Relaxed surfaces of Sc4Ru3Ga (R-3m)

Miller indices refer to the conventional cell with roughly a = 4.6 Å, c = 22.5 Å. A slab's termination, or an adsorbate's site, needn't be the most stable one. Unless it was free, the lattice is the bulk crystal's, which may come from another functional.

A (11-20) slab with Ga8Sc8 beyond the crystal's formula (Ga11Ru9Sc20), relaxed in r2SCAN:
40
Lattice="7.8995 0 0 2.6332 7.4524 0 0 0 24.0215" pbc="T T F"
Ga 0 0 7.44
Sc 5.278 0.941 7.358
Ga 2.646 1.829 7.369
Sc 7.907 2.795 7.352
Sc 2.625 4.657 7.352
Ga 7.886 5.624 7.369
Sc 5.254 6.512 7.358
Ga 5.266 3.726 7.464
Ru 3.95 0 9.578
Ru 6.615 1.895 9.587
Ru 3.918 5.557 9.587
Sc 1.341 0.864 9.819
Sc 3.983 2.725 9.771
Ga 1.317 3.726 9.776
Sc 6.549 4.727 9.771
Sc 9.191 6.588 9.819
Ru 0 0 12.011
Sc 5.248 0.873 12.011
Ru 2.647 1.896 12.011
Sc 7.883 2.704 12.011
Ga 5.266 3.726 12.011
Sc 2.65 4.748 12.011
Ru 7.886 5.557 12.011
Sc 5.285 6.579 12.011
Sc 1.341 0.864 14.202
Ga 1.317 3.726 14.245
Sc 9.191 6.588 14.202
Sc 3.983 2.725 14.25
Sc 6.549 4.727 14.25
Ru 3.95 0 14.444
Ru 6.615 1.895 14.435
Ru 3.918 5.557 14.435
Ga 0 0 16.581
Ga 5.266 3.726 16.558
Sc 5.278 0.941 16.664
Ga 2.646 1.829 16.652
Sc 7.907 2.795 16.669
Sc 2.625 4.657 16.669
Ga 7.886 5.624 16.652
Sc 5.254 6.512 16.664

A (11-20) slab with Ga6Ru2Sc8 beyond the crystal's formula (Ga9Ru11Sc20), relaxed in r2SCAN:
40
Lattice="7.8995 0 0 2.6332 7.4524 0 0 0 24.0215" pbc="T T F"
Sc 5.376 0.907 7.394
Ga 2.666 1.853 7.397
Sc 7.907 2.688 7.381
Sc 2.626 4.764 7.381
Ga 7.867 5.6 7.397
Sc 5.157 6.546 7.394
Ru 0 0 7.54
Ga 5.266 3.726 7.468
Ru 3.95 0 9.597
Ru 6.59 1.926 9.658
Ru 3.943 5.526 9.658
Sc 1.287 0.849 9.76
Sc 3.968 2.71 9.771
Ga 1.317 3.726 9.776
Sc 6.564 4.742 9.771
Sc 9.246 6.603 9.76
Ru 0 0 12.011
Sc 5.254 0.846 12.011
Ru 2.643 1.894 12.011
Sc 7.896 2.708 12.011
Ga 5.266 3.726 12.011
Sc 2.636 4.745 12.011
Ru 7.889 5.559 12.011
Sc 5.279 6.606 12.011
Ga 1.317 3.726 14.246
Sc 1.287 0.849 14.261
Sc 3.968 2.71 14.25
Sc 6.564 4.742 14.25
Sc 9.246 6.603 14.261
Ru 3.95 0 14.425
Ru 6.59 1.926 14.364
Ru 3.943 5.526 14.364
Ru 0 0 16.481
Sc 5.376 0.907 16.628
Ga 2.666 1.853 16.625
Sc 7.907 2.688 16.641
Ga 5.266 3.726 16.554
Sc 2.626 4.764 16.641
Ga 7.867 5.6 16.625
Sc 5.157 6.546 16.628

A (11-20) slab with Ga8Sc8 beyond the crystal's formula (Ga16Ru24Sc40), relaxed in r2SCAN:
80
Lattice="9.1253 0 0 -0.0076 12.9025 0 0 0 24.0215" pbc="T T F"
Sc 7.155 1.58 7.327
Sc 6.683 4.726 7.316
Ga 9.105 6.141 7.41
Sc 2.169 8.017 7.391
Sc 6.933 8.019 7.392
Ga 4.577 9.562 7.35
Ga 9.116 9.916 7.359
Sc 2.326 11.397 7.401
Sc 6.789 11.386 7.396
Ga 4.594 0.29 7.453
Sc 2.051 1.639 7.47
Sc 2.401 4.669 7.464
Ga 4.538 6.524 7.456
Ru 4.604 3.049 7.64
Ru 9.093 3.342 7.641
Ru 0.023 12.752 7.562
Ru 6.825 9.671 9.539
Ru 6.836 6.401 9.581
Ru 2.286 6.485 9.605
Ru 6.804 0.058 9.659
Ga 6.843 3.196 9.688
Sc 9.05 8.055 9.701
Sc 4.613 11.312 9.711
Ru 2.312 12.877 9.708
Sc 0.051 1.581 9.797
Sc 4.476 1.693 9.79
Ru 2.275 3.224 9.774
Sc 0.067 4.764 9.78
Sc 4.511 4.814 9.801
Sc 4.615 8.033 9.817
Ga 2.266 9.683 9.766
Sc 9.066 11.372 9.76
Ru 0.015 9.631 11.937
Ru 4.533 9.705 11.945
Ru 0 0 12.011
Ga 4.563 0 12.011
Sc 6.915 1.568 12.008
Sc 2.316 4.809 12.049
Sc 6.785 4.893 12.002
Ga -0.004 6.451 12.011
Ru 4.559 6.451 12.011
Sc 2.333 8.01 12.019
Sc 6.802 8.093 11.973
Sc 6.894 11.243 11.955
Sc 2.203 11.334 12.013
Sc 2.223 1.66 12.067
Ru 4.585 3.197 12.076
Ru 9.103 3.272 12.084
Sc 4.503 4.87 14.205
Sc 4.607 8.088 14.22
Sc 9.051 8.138 14.241
Ru 6.842 9.679 14.247
Sc 4.642 11.21 14.231
Sc 9.067 11.321 14.225
Ru 6.806 0.025 14.314
Sc 0.052 1.53 14.261
Sc 4.505 1.59 14.31
Ga 6.852 3.219 14.255
Sc 0.068 4.847 14.321
Ga 2.275 9.706 14.334
Ru 6.832 6.418 14.417
Ru 2.282 6.502 14.44
Ru 2.314 12.845 14.362
Ru 2.293 3.232 14.483
Ru 0.025 9.56 16.38
Ru 4.514 9.853 16.382
Ru 9.094 0.15 16.46
Sc 2.329 1.517 16.626
Sc 6.791 1.505 16.62
Sc 2.185 4.883 16.63
Sc 6.949 4.886 16.631
Ga 4.58 6.378 16.565
Ga 0.013 6.761 16.611
Sc 6.716 8.233 16.558
Sc 7.066 11.264 16.551
Ga 4.523 12.613 16.569
Ga 0.002 2.986 16.663
Ga 4.54 3.34 16.671
Sc 2.435 8.176 16.705
Sc 1.963 11.323 16.695

A (11-20) slab with Sc12 beyond the crystal's formula (Ga8Ru24Sc44), relaxed in r2SCAN:
76
Lattice="9.1253 0 0 -0.0076 12.9025 0 0 0 28.5823" pbc="T T F"
Sc 2.29 1.356 7.786
Sc 2.269 5.095 7.786
Ru 2.279 3.226 9.63
Sc 0.072 7.999 9.689
Sc 4.479 11.355 9.689
Ru 2.33 0.085 9.836
Sc 4.533 1.694 9.834
Sc 0.026 4.758 9.834
Ru 2.229 6.366 9.836
Sc 4.477 7.956 9.794
Ga 2.276 9.677 9.797
Sc 0.074 11.398 9.794
Sc 0.047 1.631 9.911
Sc 4.512 4.821 9.911
Ru 0.048 9.646 11.861
Ru 4.503 9.708 11.861
Sc 6.891 1.59 12.008
Ru 4.594 3.218 12.004
Ru 9.09 3.233 12.004
Sc 6.793 4.861 12.008
Ga 0.002 6.478 12.026
Ru 4.568 6.468 11.969
Sc 6.789 8.115 11.992
Sc 6.887 11.239 11.992
Ga 4.549 12.876 12.026
Ru 9.108 12.886 11.969
Sc 2.249 1.67 12.082
Sc 2.309 4.782 12.082
Sc 2.347 7.999 12.052
Sc 2.205 11.355 12.052
Ru 6.81 0.005 14.291
Sc 0.025 1.553 14.291
Sc 4.515 1.658 14.291
Ru 2.279 3.226 14.291
Ga 6.842 3.226 14.291
Sc 0.044 4.793 14.291
Sc 4.533 4.898 14.291
Ru 6.874 6.446 14.291
Ru 2.224 6.486 14.291
Sc 4.632 8.029 14.291
Sc 9.033 8.142 14.291
Ga 2.276 9.677 14.291
Ru 6.838 9.677 14.291
Sc 4.644 11.212 14.291
Sc 9.045 11.325 14.291
Ru 2.328 12.868 14.291
Sc 2.249 1.67 16.5
Sc 2.309 4.782 16.5
Sc 2.347 7.999 16.53
Sc 2.205 11.355 16.53
Sc 6.891 1.59 16.574
Ru 4.594 3.218 16.578
Ru 9.09 3.233 16.578
Sc 6.793 4.861 16.574
Ga 0.002 6.478 16.556
Ru 4.568 6.468 16.613
Sc 6.789 8.115 16.591
Sc 6.887 11.239 16.591
Ga 4.549 12.876 16.556
Ru 9.108 12.886 16.613
Ru 0.048 9.646 16.722
Ru 4.503 9.708 16.722
Ru 2.33 0.085 18.746
Sc 0.047 1.631 18.671
Sc 4.533 1.694 18.748
Sc 0.026 4.758 18.748
Sc 4.512 4.821 18.671
Ru 2.229 6.366 18.746
Sc 4.477 7.956 18.789
Ga 2.276 9.677 18.786
Sc 0.074 11.398 18.789
Sc 0.072 7.999 18.894
Sc 4.479 11.355 18.894
Ru 2.279 3.226 18.952
Sc 2.29 1.356 20.796
Sc 2.269 5.095 20.796

A (11-20) slab with GaRuSc12 beyond the crystal's formula (Ga10Ru28Sc48), relaxed in r2SCAN:
86
Lattice="9.1253 0 0 -0.0076 12.9025 0 0 0 26.3019" pbc="T T F"
Ga 4.558 0.012 7.532
Sc 6.821 1.633 7.513
Sc 6.391 4.861 7.481
Sc 2.751 8.046 7.454
Sc 2.301 11.278 7.486
Sc 2.305 1.709 7.594
Sc 2.738 4.8 7.581
Sc 6.409 8.108 7.588
Sc 6.796 11.211 7.603
Ru 4.651 3.097 7.704
Ru 4.482 9.806 7.703
Sc 0.076 4.812 9.495
Sc 9.046 8.083 9.503
Ru 6.802 0.021 9.647
Ru 2.276 6.477 9.616
Ru 2.3 12.895 9.605
Ru 2.296 3.241 9.664
Ru 6.863 6.421 9.66
Ga 2.264 9.632 9.73
Ru 6.825 9.664 9.69
Sc 9.065 11.332 9.748
Sc 0.028 1.571 9.761
Ga 6.861 3.272 9.774
Sc 4.515 1.647 9.855
Sc 4.553 4.889 9.912
Sc 4.591 8.015 9.9
Sc 4.604 11.263 9.852
Ru 9.086 3.273 11.904
Ga 9.119 6.434 11.864
Ru 0.038 9.634 11.921
Ru 9.111 0.007 11.959
Sc 2.209 1.655 12.017
Sc 2.304 4.789 11.986
Sc 2.322 7.969 11.971
Sc 6.826 8.108 12.01
Sc 6.9 11.251 12.036
Sc 2.186 11.371 11.963
Sc 6.92 1.583 12.06
Ru 4.608 3.215 12.066
Sc 6.8 4.889 12.068
Ru 4.575 6.447 12.085
Ru 4.508 9.691 12.07
Ga 4.566 0.007 12.188
Ga 2.272 9.669 14.114
Ru 2.263 3.23 14.216
Sc 0.038 4.788 14.234
Ru 2.23 6.462 14.236
Sc 9.044 8.094 14.242
Ru 2.322 12.888 14.232
Sc 0.013 1.569 14.291
Sc 4.516 1.708 14.331
Sc 4.534 4.888 14.316
Sc 4.629 8.022 14.285
Ru 6.853 9.67 14.343
Sc 4.644 11.209 14.338
Sc 9.056 11.328 14.266
Ru 6.8 0.043 14.381
Ga 6.845 3.243 14.438
Ru 6.878 6.404 14.398
Sc 2.247 1.662 16.402
Sc 2.286 4.788 16.39
Sc 2.323 8.03 16.447
Sc 2.227 11.317 16.449
Ga 9.103 6.405 16.528
Sc 6.811 8.106 16.541
Ru 0.013 0.012 16.612
Ga 4.574 0.045 16.571
Ru 9.101 3.256 16.642
Ru 4.543 6.436 16.638
Sc 6.891 11.248 16.554
Ru 4.563 3.2 16.686
Ru 0.037 9.656 16.655
Ru 4.531 9.685 16.697
Sc 6.917 1.594 16.799
Sc 6.762 4.865 16.807
Ru 2.187 6.579 18.598
Ru 2.349 12.774 18.599
Sc 0.429 1.568 18.714
Sc 4.1 4.877 18.721
Sc 4.534 7.968 18.708
Sc 0.035 11.369 18.698
Sc 4.087 1.631 18.848
Sc 0.447 4.815 18.821
Sc 0.017 8.044 18.788
Ga 2.28 9.665 18.77
Sc 4.53 11.302 18.816

A (11-20) slab with GaRuSc10 beyond the crystal's formula (Ga10Ru28Sc46), relaxed in r2SCAN:
84
Lattice="7.8995 0 0 -2.6332 14.9047 0 0 0 26.3019" pbc="T T F"
Sc 2.526 4.722 7.444
Sc -0.013 2.419 7.54
Ga 5.156 3.656 7.515
Sc 5.099 6.592 7.53
Sc 0.28 8.052 7.544
Sc 2.827 9.894 7.519
Sc 4.852 0.836 7.556
Ru 2.483 1.912 7.732
Ru 2.682 7.402 7.654
Sc -0.586 14.148 7.685
Sc -1.268 10.19 9.485
Ru 6.455 1.858 9.622
Sc 6.628 4.77 9.625
Ru -1.267 7.471 9.599
Ru 1.376 9.347 9.633
Sc 1.259 12.184 9.595
Ga 1.296 3.684 9.749
Ru 3.99 5.521 9.702
Sc 3.966 14.029 9.692
Ru 1.216 14.846 9.689
Sc 3.888 2.7 9.817
Ga 3.974 11.182 9.808
Ru -1.345 13.014 9.798
Sc 1.24 0.891 9.936
Sc 1.39 6.541 9.864
Sc 3.99 8.288 9.867
Ru 5.334 9.396 11.927
Ga -0.024 11.149 11.861
Ru 2.6 12.978 11.921
Sc 5.23 0.835 12.004
Sc -0.063 2.704 12.028
Ga 5.292 3.794 12.011
Sc 2.637 4.73 12.045
Ru 0.008 5.535 11.994
Sc 5.333 6.601 12.006
Ru 2.67 7.455 12.04
Sc 0.028 8.332 11.978
Sc -0.028 13.998 12.034
Ru 5.176 14.874 12.045
Ru 2.565 1.892 12.071
Sc 2.641 10.184 12.072
Sc 5.248 12.189 12.057
Ru 4.018 5.56 14.231
Sc -1.298 10.168 14.245
Sc 1.309 12.173 14.23
Sc 1.25 0.852 14.296
Ru 6.575 1.918 14.308
Sc 3.946 2.722 14.257
Ga 1.291 3.659 14.291
Sc 6.645 4.748 14.274
Sc 1.352 6.618 14.298
Ru -1.227 7.483 14.257
Sc 3.978 8.359 14.268
Sc 3.922 14.025 14.324
Ru 1.28 14.902 14.262
Ru 1.35 9.379 14.381
Ga 3.974 11.208 14.441
Ru -1.384 12.961 14.375
Sc 5.193 0.911 16.438
Sc 5.343 6.561 16.366
Sc -0.04 14.069 16.435
Sc 2.695 4.752 16.485
Ru 5.295 9.343 16.504
Ga -0.024 11.176 16.494
Ru 2.593 1.931 16.6
Ga 5.287 3.768 16.553
Ru 2.734 7.511 16.613
Sc -0.017 8.328 16.61
Sc -0.045 2.682 16.677
Ru 0.128 5.594 16.68
Sc 2.691 10.173 16.707
Ru 2.574 13.01 16.669
Ru 5.217 14.886 16.702
Sc 5.218 12.167 16.817
Ru 3.9 0.051 18.648
Ru 4.1 5.54 18.57
Sc 4.536 8.21 18.617
Sc 1.731 6.617 18.746
Sc 1.484 0.861 18.772
Ga 1.427 3.797 18.787
Sc 6.596 5.033 18.762
Sc 1.122 12.463 18.782
Sc 3.67 14.305 18.758
Sc 4.057 2.73 18.858
